Relaxed structures: P4/nmm NaMgAs(101) on P-4m2 AlInP2(100) [zincblende (110)]

3 cells of NaMgAs(101) on 5 of AlInP2(100), with [1-1-1] along [02-1]; the film is strained by +4.5% and −0.1% in the plane and −1.1% along its normal. The learned potential PET-MAD placed the film on the substrate, for up to three pairs of terminations. DFT then relaxed up to 6 Å on each side of the interface, with the rest of the substrate held and the rest of the film rigid, and the same atoms of each slab alone.

The interface (25 Al, 30 As, 25 In, 30 Mg, 30 Na and 50 P atoms), relaxed in r2SCAN+rVV10:
190
Lattice="-7.9992 5.688 0 -3.9996 -11.3759 0 0 0 50.4" pbc="T T F"
P -4.002 -9.929 6.789
P -8.002 -4.241 6.789
P -4.002 -4.241 6.789
P -8.002 1.447 6.789
P -4.002 1.447 6.789
Al -6.002 -8.902 7.463
Al -10.001 -3.214 7.463
Al -6.002 -3.214 7.463
Al -2.002 -3.214 7.463
Al -6.002 2.474 7.463
In -3.998 -11.355 8.914
In -7.998 -5.667 8.914
In -3.998 -5.667 8.914
In -7.998 0.021 8.914
In -3.998 0.021 8.914
P -5.999 -7.213 9.081
P -9.999 -1.525 9.081
P -5.999 -1.525 9.081
P -2 -1.525 9.081
P -5.999 4.163 9.081
P -3.999 -9.85 11.001
P -7.998 -4.162 11.001
P -3.999 -4.162 11.001
P -7.998 1.526 11.001
P -3.999 1.526 11.001
Al -5.998 -8.547 11.059
Al -9.998 -2.859 11.059
Al -5.998 -2.859 11.059
Al -1.998 -2.859 11.059
Al -5.998 2.829 11.059
P -5.999 -7.238 13.03
In -7.999 -5.688 13.03
In -4 -5.688 13.03
P -9.999 -1.55 13.03
P -5.999 -1.55 13.03
P -2 -1.55 13.03
In -7.999 0 13.03
In -4 0 13.03
In 0 0 13.03
P -5.999 4.138 13.03
P -4 -9.826 15.03
Al -5.999 -8.532 15.03
P -7.999 -4.138 15.03
P -4 -4.138 15.03
Al -9.999 -2.844 15.03
Al -5.999 -2.844 15.03
Al -2 -2.844 15.03
P -7.999 1.55 15.03
P -4 1.55 15.03
Al -5.999 2.844 15.03
P -5.999 -7.238 17.03
In -7.999 -5.688 17.03
In -4 -5.688 17.03
P -9.999 -1.55 17.03
P -5.999 -1.55 17.03
P -2 -1.55 17.03
In -7.999 0 17.03
In -4 0 17.03
In 0 0 17.03
P -5.999 4.138 17.03
P -4 -9.826 19.03
Al -5.999 -8.532 19.03
P -7.999 -4.138 19.03
P -4 -4.138 19.03
Al -9.999 -2.844 19.03
Al -5.999 -2.844 19.03
Al -2 -2.844 19.03
P -7.999 1.55 19.03
P -4 1.55 19.03
Al -5.999 2.844 19.03
P -5.987 -7.213 20.993
In -8.008 -5.699 20.985
P -5.989 -1.554 21.015
P -9.99 -1.502 20.983
P -2.031 -1.527 20.986
P -5.997 4.127 21.023
In -7.994 5.671 21.035
In -3.999 -5.637 21.102
In -7.97 0.015 21.065
In -4.024 0.041 21.081
Al -5.978 -8.567 22.93
P -3.958 -9.787 23.001
P -7.99 -4.135 23.014
Al -9.973 -2.794 22.954
Al -6.018 -2.817 23.022
Al -2 -2.801 22.98
P -8.006 1.606 23.045
P -4.034 1.594 23.116
Al -6.046 2.937 23.093
P -4.028 -4.141 23.216
In -8.004 -6.158 24.459
P -1.923 -1.566 24.91
P -9.871 -1.505 24.898
In -3.986 -11.279 25.031
P -6.017 -7.511 25.009
P -6.112 -1.506 24.951
In -3.998 -0.175 24.986
In -4.032 -5.995 25.08
In -8.025 0.248 25.167
P -6.078 4.096 25.165
Na -3.974 -3.065 26.281
Mg -6.609 -9.384 26.82
Mg -10.428 -2.405 27.137
Na -9.114 -5.204 27.188
Mg -6.418 -1.071 27.42
Na -0.972 -1.66 27.465
As -4.085 -10.107 27.619
As -3.849 -0.356 27.839
As -7.666 1.446 27.769
As -3.744 -5.659 28
As -7.772 -7.52 28.275
As -8.16 -2.689 28.444
Mg -5.196 1.692 28.718
Mg -5.204 -7.738 28.803
Mg -9.211 -0.333 28.862
Na -6.627 -4.824 29.337
Na -10.631 -6.451 29.577
Na -3.22 -2.749 29.557
Na -2.108 0.677 30.101
Na -10.098 -3.12 30.527
Na -6.444 -1.289 30.582
Mg -7.822 1.739 30.634
Mg -3.771 -5.817 30.737
Mg -7.756 -7.807 30.803
As -5.133 -7.961 31.546
As -5.309 1.499 31.523
As -9.254 -0.308 31.597
As -0.915 -1.702 31.663
As -8.886 -5.54 31.821
As -4.921 -3.609 31.786
Mg -6.348 -5.726 32.594
Mg -2.348 -3.83 32.594
Mg -6.348 3.754 32.594
Na -3.965 -10.26 33.085
Na -7.964 -2.676 33.085
Na -3.965 -0.78 33.085
Na -7.28 -8.691 33.939
Na -3.28 -6.795 33.939
Na -7.28 0.789 33.939
Mg -8.901 -5.641 34.429
Mg -4.902 -3.745 34.429
Mg -0.902 -1.849 34.429
As -6.331 -5.869 35.259
As -2.331 -3.973 35.259
As -6.331 3.611 35.259
As -10.019 -3.412 35.439
As -6.02 -1.516 35.439
As -2.02 0.38 35.439
Mg -11.448 -5.535 36.268
Mg -7.448 -3.639 36.268
Mg -3.449 -1.743 36.268
Na -5.065 -8.172 36.759
Na -9.065 -0.588 36.759
Na -5.066 1.308 36.759
Na -8.381 -6.604 37.613
Na -4.381 -4.708 37.613
Na -8.381 2.876 37.613
Mg -10.002 -3.553 38.104
Mg -6.002 -1.657 38.104
Mg -2.003 0.239 38.104
As -11.431 -5.677 38.934
As -7.432 -3.781 38.934
As -3.432 -1.885 38.934
As -7.114 -8.904 39.084
As -3.114 -7.008 39.084
As -7.114 0.576 39.084
Mg -4.556 -9.104 39.927
Mg -8.555 -1.52 39.927
Mg -4.556 0.376 39.927
Na -6.165 -6.121 40.345
Na -2.166 -4.225 40.345
Na -6.165 3.359 40.345
Na -9.438 -4.525 41.195
Na -5.438 -2.629 41.195
Na -1.438 -0.733 41.195
Mg -7.081 -9.076 41.798
Mg -3.081 -7.18 41.798
Mg -7.081 0.404 41.798
As -4.548 -9.249 42.569
As -8.547 -1.665 42.569
As -4.548 0.231 42.569
As -8.209 -6.793 42.898
As -4.209 -4.897 42.898
As -8.209 2.687 42.898
Mg -5.635 -7.011 43.47
Mg -9.635 0.573 43.47
Mg -5.635 2.469 43.47
Na -11.173 -5.955 43.659
Na -7.173 -4.059 43.659
Na -3.173 -2.163 43.659

The strained slab of P4/nmm NaMgAs(101) alone (30 As, 30 Mg and 30 Na atoms), relaxed in r2SCAN+rVV10:
90
Lattice="-7.9992 5.688 0 -3.9996 -11.3759 0 0 0 30.24" pbc="T T F"
Na -9.183 -5.236 6.809
Na -5.18 -3.334 6.815
Na -1.179 -1.44 6.803
Mg -10.712 -2.277 7.007
Mg -6.712 -0.381 7.006
Mg -2.712 1.515 7.007
As -4.14 -10.079 7.57
As -8.143 -2.492 7.576
As -4.143 -0.597 7.57
As -7.795 -7.621 7.908
As -3.799 -5.728 7.906
As -7.797 1.86 7.902
Mg -5.261 -7.799 8.682
Mg -9.265 -0.206 8.673
Mg -5.263 1.686 8.678
Na -6.916 -4.774 9.267
Na -2.929 -2.854 9.268
Na -6.926 4.73 9.271
Na -10.141 -3.137 10.135
Na -6.194 -1.255 10.144
Na -2.174 0.651 10.152
Mg -7.791 -7.76 10.55
Mg -3.79 -5.864 10.548
Mg -7.792 1.723 10.546
As -5.235 -7.956 11.399
As -9.232 -0.371 11.394
As -5.236 1.525 11.396
As -8.913 -5.503 11.536
As -4.914 -3.608 11.535
As -0.914 -1.71 11.535
Mg -6.349 -5.711 12.372
Mg -2.349 -3.815 12.372
Mg -6.349 3.769 12.372
Na -3.966 -10.245 12.863
Na -7.966 -2.661 12.863
Na -3.966 -0.765 12.863
Na -7.282 -8.676 13.717
Na -3.282 -6.78 13.717
Na -7.282 0.804 13.717
Mg -8.903 -5.626 14.207
Mg -4.903 -3.73 14.207
Mg -0.904 -1.834 14.207
As -6.332 -5.854 15.037
As -2.333 -3.958 15.037
As -6.332 3.626 15.037
As -10.021 -3.397 15.217
As -6.021 -1.501 15.217
As -2.022 0.395 15.217
Mg -11.449 -5.52 16.046
Mg -7.45 -3.624 16.046
Mg -3.45 -1.728 16.046
Na -5.067 -8.158 16.537
Na -9.067 -0.574 16.537
Na -5.067 1.322 16.537
Na -8.382 -6.589 17.391
Na -4.383 -4.693 17.391
Na -8.382 2.891 17.391
Mg -10.004 -3.538 17.882
Mg -6.004 -1.642 17.882
Mg -2.004 0.254 17.882
As -11.433 -5.662 18.711
As -7.433 -3.766 18.711
As -3.433 -1.87 18.711
As -7.115 -8.889 18.862
As -3.115 -6.993 18.862
As -7.115 0.591 18.862
Mg -4.557 -9.089 19.705
Mg -8.557 -1.505 19.705
Mg -4.557 0.391 19.705
Na -6.167 -6.106 20.123
Na -2.167 -4.21 20.123
Na -6.167 3.374 20.123
Na -9.439 -4.51 20.973
Na -5.439 -2.614 20.973
Na -1.44 -0.718 20.973
Mg -7.083 -9.061 21.576
Mg -3.083 -7.165 21.576
Mg -7.083 0.418 21.576
As -4.549 -9.234 22.347
As -8.549 -1.65 22.347
As -4.549 0.246 22.347
As -8.21 -6.778 22.676
As -4.21 -4.882 22.676
As -8.21 2.702 22.676
Mg -5.637 -6.996 23.248
Mg -9.636 0.588 23.248
Mg -5.637 2.484 23.248
Na -11.174 -5.94 23.437
Na -7.174 -4.044 23.437
Na -3.175 -2.148 23.437

The interface (25 Al, 30 As, 25 In, 30 Mg, 30 Na and 50 P atoms), relaxed in r2SCAN+rVV10:
190
Lattice="-7.9992 5.688 0 -3.9996 -11.3759 0 0 0 50.4" pbc="T T F"
P -6.004 -7.439 6.758
P -10.004 -1.751 6.758
P -6.004 -1.75 6.758
P -2.005 -1.751 6.758
P -6.004 3.937 6.758
In -8.005 -6.11 7.341
In -4.005 -6.11 7.341
In -8.005 -0.422 7.341
In -4.005 -0.422 7.341
In -8.005 5.266 7.341
Al -5.999 -8.556 8.847
Al -9.998 -2.868 8.847
Al -5.999 -2.868 8.847
Al -1.999 -2.868 8.847
Al -5.999 2.82 8.847
P -4 -9.848 8.896
P -8 -4.16 8.896
P -4 -4.16 8.896
P -8 1.528 8.896
P -4 1.528 8.896
P -5.998 -7.271 10.889
In -7.997 -5.705 10.937
In -3.997 -5.706 10.937
P -9.998 -1.583 10.889
P -5.998 -1.583 10.889
P -1.998 -1.583 10.889
In -7.997 -0.017 10.937
In -3.997 -0.018 10.937
P -5.998 4.105 10.889
In -7.997 5.67 10.937
P -4 -9.826 12.905
Al -5.999 -8.532 12.905
P -7.999 -4.138 12.905
P -4 -4.138 12.905
Al -9.999 -2.844 12.905
Al -5.999 -2.844 12.905
Al -2 -2.844 12.905
P -7.999 1.55 12.905
P -4 1.55 12.905
Al -5.999 2.844 12.905
P -5.999 -7.238 14.904
In -7.999 -5.688 14.904
In -4 -5.688 14.904
P -9.999 -1.55 14.904
P -5.999 -1.55 14.904
P -2 -1.55 14.904
In -7.999 0 14.904
In -4 0 14.904
In 0 0 14.904
P -5.999 4.138 14.904
P -4 -9.826 16.904
Al -5.999 -8.532 16.904
P -7.999 -4.138 16.904
P -4 -4.138 16.904
Al -9.999 -2.844 16.904
Al -5.999 -2.844 16.904
Al -2 -2.844 16.904
P -7.999 1.55 16.904
P -4 1.55 16.904
Al -5.999 2.844 16.904
P -5.999 -7.238 18.904
In -7.999 -5.688 18.904
In -4 -5.688 18.904
P -9.999 -1.55 18.904
P -5.999 -1.55 18.904
P -2 -1.55 18.904
In -7.999 0 18.904
In -4 0 18.904
In 0 0 18.904
P -5.999 4.138 18.904
Al -2.011 -2.895 20.847
P -4.008 -9.823 20.904
P -4.018 -4.173 20.93
P -7.99 -4.138 20.907
Al -9.996 -2.855 20.871
Al -5.991 -2.824 20.939
P -7.995 1.519 20.925
P -3.993 1.554 20.896
Al -6 2.829 20.874
Al -6.005 -8.503 20.957
P -2.022 -1.56 22.8
P -10.013 -1.513 22.828
In -7.95 -5.646 22.946
In -4.004 0.003 22.904
In -0.027 -0.049 22.868
P -5.971 4.159 22.86
P -6.013 -7.264 23.043
In -4.048 -5.674 23.007
P -5.983 -1.575 22.989
In -7.969 -0.023 22.972
Al -9.996 -3.196 24.428
Al -2.027 -3.239 24.414
Al -6.031 2.41 24.422
P -4.002 -9.944 24.897
Al -5.941 -2.913 25.03
P -3.982 1.467 24.967
Al -5.947 -8.583 25.102
P -3.982 -4.266 25.087
P -7.992 -4.193 25.054
P -8.025 1.419 25.107
Na -8.422 -6.546 26.699
Mg -4.48 -0.085 26.922
Na -7.79 3.71 26.889
Mg -4.38 -10.268 27.349
Mg -8.576 -2.566 27.272
As -5.96 -2.196 27.433
As -5.723 -7.816 27.607
Na -3.157 -3.442 27.626
As -9.711 -0.233 28.023
As -2.122 -0.697 28.082
As -5.708 2.084 28.177
As -9.994 -4.466 28.379
Na -5.879 -4.969 28.618
Mg -7.218 -0.063 28.641
Mg -3.223 -7.842 28.802
Mg -3.168 1.678 28.864
Na -9.072 -6.698 29.74
Na -8.793 3.01 29.774
Na -4.184 -1.304 30.289
Na -4.133 -10.71 30.517
Na -8.405 -3.095 30.545
Mg -9.807 -0.131 30.654
Mg -5.78 -7.705 30.809
Mg -5.762 1.727 30.778
As -7.188 -0.377 31.499
As -3.286 -7.915 31.579
As -3.172 1.574 31.57
As -6.905 -5.486 31.73
As -2.871 -3.602 31.796
As -6.896 3.967 31.868
Mg -8.325 -7.614 32.627
Mg -4.326 -5.718 32.627
Mg -8.325 1.866 32.627
Na -9.942 -4.564 33.118
Na -5.943 -2.667 33.118
Na -1.943 -0.772 33.118
Na -5.258 -8.683 33.972
Na -9.258 -1.099 33.972
Na -5.258 0.797 33.972
Mg -6.88 -5.632 34.463
Mg -2.88 -3.736 34.463
Mg -6.88 3.848 34.463
As -8.309 -7.756 35.292
As -4.309 -5.86 35.292
As -8.309 1.724 35.292
As -3.998 -10.988 35.472
As -7.998 -3.404 35.472
As -3.998 -1.508 35.472
Mg -9.426 -5.526 36.302
Mg -5.427 -3.63 36.302
Mg -1.427 -1.734 36.302
Na -3.044 -8.164 36.792
Na -7.043 -0.58 36.792
Na -3.044 1.316 36.792
Na -6.359 -6.596 37.647
Na -2.36 -4.7 37.647
Na -6.359 2.884 37.647
Mg -3.981 -11.129 38.137
Mg -7.981 -3.545 38.137
Mg -3.981 -1.649 38.137
As -9.41 -5.669 38.967
As -5.41 -3.773 38.967
As -1.41 -1.877 38.967
As -5.092 -8.896 39.117
As -9.092 -1.312 39.117
As -5.092 0.584 39.117
Mg -10.533 -3.408 39.96
Mg -6.534 -1.512 39.96
Mg -2.534 0.384 39.96
Na -8.143 -8.008 40.379
Na -4.144 -6.112 40.379
Na -8.143 1.472 40.379
Na -7.416 -4.516 41.228
Na -3.416 -2.62 41.228
Na -7.416 4.964 41.228
Mg -5.059 -9.068 41.831
Mg -9.059 -1.484 41.831
Mg -5.059 0.412 41.831
As -10.525 -3.552 42.602
As -6.526 -1.656 42.602
As -2.526 0.24 42.602
As -6.187 -6.785 42.932
As -2.187 -4.889 42.932
As -6.187 2.695 42.932
Mg -3.614 -7.003 43.504
Mg -7.613 0.581 43.504
Mg -3.614 2.477 43.504
Na -9.151 -5.947 43.692
Na -5.151 -4.051 43.692
Na -1.152 -2.155 43.692
